Relaxed structures: Cr(110) on TiO2(100) (rutile structure)

The metal film is strained to fit the substrate, and the learned potential PET-MAD placed it. DFT then relaxed the substrate's upper half and the film's two nearest planes, with the rest of the film rigid.

The substrate's slab alone (48 O and 24 Ti atoms), relaxed in r2SCAN+rVV10:
72
Lattice="0 8.8555 0 -9.1667 0 0 0 0 27.0501" pbc="T T F"
O -7.551 0 5.5
O -2.967 0 5.5
O -7.551 2.952 5.5
O -2.967 2.952 5.5
O -7.551 5.904 5.5
O -2.967 5.904 5.5
Ti -7.053 1.476 6.474
Ti -2.47 1.476 6.474
Ti -7.053 4.428 6.474
Ti -2.47 4.428 6.474
Ti -7.053 7.38 6.474
Ti -2.47 7.38 6.474
O -5.864 -0.001 7.274
O -1.281 -0.001 7.274
O -5.864 2.951 7.274
O -1.281 2.951 7.274
O -5.864 5.903 7.274
O -1.281 5.903 7.274
O -8.244 1.476 7.854
O -3.66 1.476 7.854
O -8.244 4.428 7.854
O -3.66 4.428 7.854
O -8.244 7.38 7.854
O -3.66 7.38 7.854
Ti -4.718 0.001 8.718
Ti -0.134 0.001 8.718
Ti -4.718 2.953 8.718
Ti -0.134 2.953 8.718
Ti -4.718 5.904 8.718
Ti -0.134 5.904 8.718
O -5.48 1.476 9.639
O -0.897 1.476 9.639
O -5.48 4.428 9.639
O -0.897 4.428 9.639
O -5.48 7.38 9.639
O -0.897 7.38 9.639
O -7.781 0 10.172
O -3.198 0 10.172
O -7.781 2.952 10.172
O -3.198 2.952 10.172
O -7.781 5.904 10.172
O -3.198 5.904 10.172
Ti -7.004 1.476 11.079
Ti -2.421 1.476 11.079
Ti -7.004 4.427 11.079
Ti -2.421 4.427 11.079
Ti -7.004 7.379 11.079
Ti -2.421 7.379 11.079
O -5.937 0 11.932
O -1.354 0 11.932
O -5.937 2.952 11.932
O -1.354 2.952 11.932
O -5.937 5.904 11.932
O -1.354 5.904 11.932
O -8.14 1.476 12.531
O -3.557 1.476 12.531
O -8.14 4.428 12.531
O -3.557 4.428 12.531
O -8.14 7.38 12.531
O -3.557 7.38 12.531
Ti -4.754 0 13.32
Ti -0.171 0 13.32
Ti -4.754 2.952 13.32
Ti -0.171 2.952 13.32
Ti -4.754 5.904 13.32
Ti -0.171 5.904 13.32
O -5.258 1.476 14.29
O -0.674 1.476 14.29
O -5.258 4.428 14.29
O -0.674 4.428 14.29
O -5.258 7.38 14.29
O -0.674 7.38 14.29

The strained film alone (48 Cr atoms), relaxed in r2SCAN+rVV10:
48
Lattice="0 8.8555 0 -9.1667 0 0 0 0 27.0501" pbc="T T F"
Cr -8.458 0.441 16.627
Cr -5.402 0.441 16.627
Cr -2.347 0.441 16.627
Cr -6.93 2.654 16.627
Cr -3.874 2.654 16.627
Cr -0.819 2.654 16.627
Cr -8.458 4.868 16.627
Cr -5.402 4.868 16.627
Cr -2.347 4.868 16.627
Cr -6.93 7.082 16.627
Cr -3.874 7.082 16.627
Cr -0.819 7.082 16.627
Cr -6.93 0.44 18.664
Cr -3.875 0.44 18.664
Cr -0.819 0.44 18.664
Cr -8.458 2.654 18.664
Cr -5.402 2.654 18.664
Cr -2.347 2.654 18.664
Cr -6.93 4.868 18.664
Cr -3.875 4.868 18.664
Cr -0.819 4.868 18.664
Cr -8.458 7.082 18.664
Cr -5.402 7.082 18.664
Cr -2.347 7.082 18.664
Cr -8.458 0.44 20.717
Cr -5.402 0.44 20.717
Cr -2.347 0.44 20.717
Cr -6.93 2.654 20.717
Cr -3.875 2.654 20.717
Cr -0.819 2.654 20.717
Cr -8.458 4.868 20.717
Cr -5.402 4.868 20.717
Cr -2.347 4.868 20.717
Cr -6.93 7.082 20.717
Cr -3.875 7.082 20.717
Cr -0.819 7.082 20.717
Cr -6.93 0.44 22.799
Cr -3.875 0.44 22.799
Cr -0.819 0.44 22.799
Cr -8.458 2.654 22.799
Cr -5.402 2.654 22.799
Cr -2.347 2.654 22.799
Cr -6.93 4.868 22.799
Cr -3.875 4.868 22.799
Cr -0.819 4.868 22.799
Cr -8.458 7.082 22.799
Cr -5.402 7.082 22.799
Cr -2.347 7.082 22.799
